Relaxed structures: P312 SrGeTeO6(0001) on R-3 CaPtF6(01-12)

4 cells of SrGeTeO6(0001) on 3 of CaPtF6(01-12), with [2-1-10] along [2-1-10]; the film is strained by +0.0% and −1.3% in the plane and +0.8% along its normal. The learned potential PET-MAD placed the film on the substrate, for up to three pairs of terminations. DFT then relaxed up to 6 Å on each side of the interface, with the rest of the substrate held and the rest of the film rigid, and the same atoms of each slab alone.

The strained slab of P312 SrGeTeO6(0001) alone (16 Ge, 96 O, 16 Sr and 16 Te atoms), relaxed in r2SCAN+rVV10:
144
Lattice="5.0675 0 0 0 17.3325 0 0 0 34.56" pbc="T T F"
Sr 4.387 6.375 6.824
Sr 4.387 15.041 6.824
O 2.902 0.381 8.012
O 2.925 3.831 7.97
O 0.395 4.769 8.035
O 2.424 6.407 7.99
O 2.902 9.048 8.012
O 2.925 12.497 7.97
O 0.395 13.435 8.034
O 2.424 15.073 7.99
O 0.006 2.029 8.054
O 0.307 8.032 8.069
O 0.006 10.696 8.053
O 0.307 16.698 8.069
Ge 4.416 0.65 9.099
Te 4.449 3.485 9.081
Ge 1.938 4.923 9.128
Te 1.907 7.891 9.146
Ge 4.416 9.317 9.099
Te 4.449 12.151 9.081
Ge 1.938 13.589 9.127
Te 1.907 16.557 9.146
O 0.902 0.443 10.214
O 3.792 2.06 10.198
O 0.97 3.71 10.177
O 3.503 4.788 10.177
O 1.322 6.379 10.185
O 3.499 8.05 10.21
O 0.902 9.109 10.214
O 3.792 10.727 10.198
O 0.97 12.376 10.177
O 3.502 13.454 10.177
O 1.322 15.045 10.185
O 3.498 16.715 10.21
Sr 1.914 2.08 11.842
Sr 4.469 6.404 11.84
Sr 1.914 10.746 11.842
Sr 4.469 15.07 11.84
O 2.907 0.444 13.486
O 0.06 2.046 13.506
O 2.871 3.732 13.479
O 0.373 4.777 13.486
O 2.594 6.379 13.506
O 0.338 8.065 13.479
O 2.907 9.11 13.486
O 0.06 10.712 13.506
O 2.871 12.398 13.479
O 0.373 13.443 13.486
O 2.594 15.046 13.506
O 0.338 16.732 13.479
Ge 4.467 0.619 14.56
Te 4.465 3.52 14.56
Ge 1.933 4.952 14.56
Te 1.932 7.853 14.56
Ge 4.467 9.285 14.56
Te 4.465 12.186 14.56
Ge 1.933 13.618 14.56
Te 1.932 16.519 14.56
O 0.936 0.44 15.644
O 3.85 2.053 15.635
O 1.013 3.676 15.611
O 3.469 4.773 15.644
O 1.316 6.386 15.635
O 3.547 8.009 15.611
O 0.936 9.106 15.644
O 3.85 10.719 15.635
O 1.013 12.342 15.611
O 3.469 13.439 15.644
O 1.316 15.052 15.635
O 3.547 16.675 15.611
Sr 1.934 2.071 17.28
Sr 4.468 6.404 17.28
Sr 1.934 10.738 17.28
Sr 4.468 15.071 17.28
O 2.907 0.444 18.926
O 0.06 2.046 18.946
O 2.871 3.732 18.919
O 0.373 4.777 18.926
O 2.594 6.379 18.946
O 0.338 8.065 18.919
O 2.907 9.11 18.926
O 0.06 10.712 18.946
O 2.871 12.398 18.919
O 0.373 13.443 18.926
O 2.594 15.046 18.946
O 0.338 16.732 18.919
Ge 4.467 0.619 20
Te 4.465 3.52 20
Ge 1.933 4.952 20
Te 1.932 7.853 20
Ge 4.467 9.285 20
Te 4.465 12.186 20
Ge 1.933 13.618 20
Te 1.932 16.519 20
O 0.936 0.44 21.084
O 3.85 2.053 21.074
O 1.013 3.676 21.051
O 3.469 4.773 21.084
O 1.316 6.386 21.074
O 3.547 8.009 21.051
O 0.936 9.106 21.084
O 3.85 10.719 21.074
O 1.013 12.342 21.051
O 3.469 13.439 21.084
O 1.316 15.052 21.074
O 3.547 16.675 21.051
Sr 1.939 2.062 22.718
Sr 4.489 6.411 22.719
Sr 1.939 10.728 22.718
Sr 4.489 15.077 22.719
O 2.896 3.702 24.349
O 0.434 4.779 24.344
O 2.896 12.368 24.349
O 0.434 13.445 24.344
O 2.916 0.449 24.375
O 0.026 2.036 24.37
O 2.626 6.375 24.363
O 0.374 8.03 24.382
O 2.916 9.115 24.375
O 0.026 10.702 24.37
O 2.626 15.041 24.363
O 0.374 16.697 24.382
Ge 4.479 0.582 25.432
Te 4.498 3.549 25.411
Ge 4.479 9.248 25.432
Te 4.498 12.215 25.411
Ge 1.99 4.976 25.465
Te 1.969 7.811 25.481
Ge 1.99 13.642 25.465
Te 1.969 16.477 25.481
O 0.959 0.444 26.522
O 1.037 3.687 26.492
O 1.332 6.351 26.513
O 0.959 9.111 26.522
O 1.037 12.353 26.492
O 1.332 15.017 26.513
O 3.984 2.058 26.57
O 3.498 4.702 26.556
O 3.503 8.152 26.59
O 3.984 10.724 26.57
O 3.498 13.368 26.556
O 3.503 16.818 26.59
Sr 2.027 2.045 27.748
Sr 2.027 10.711 27.748
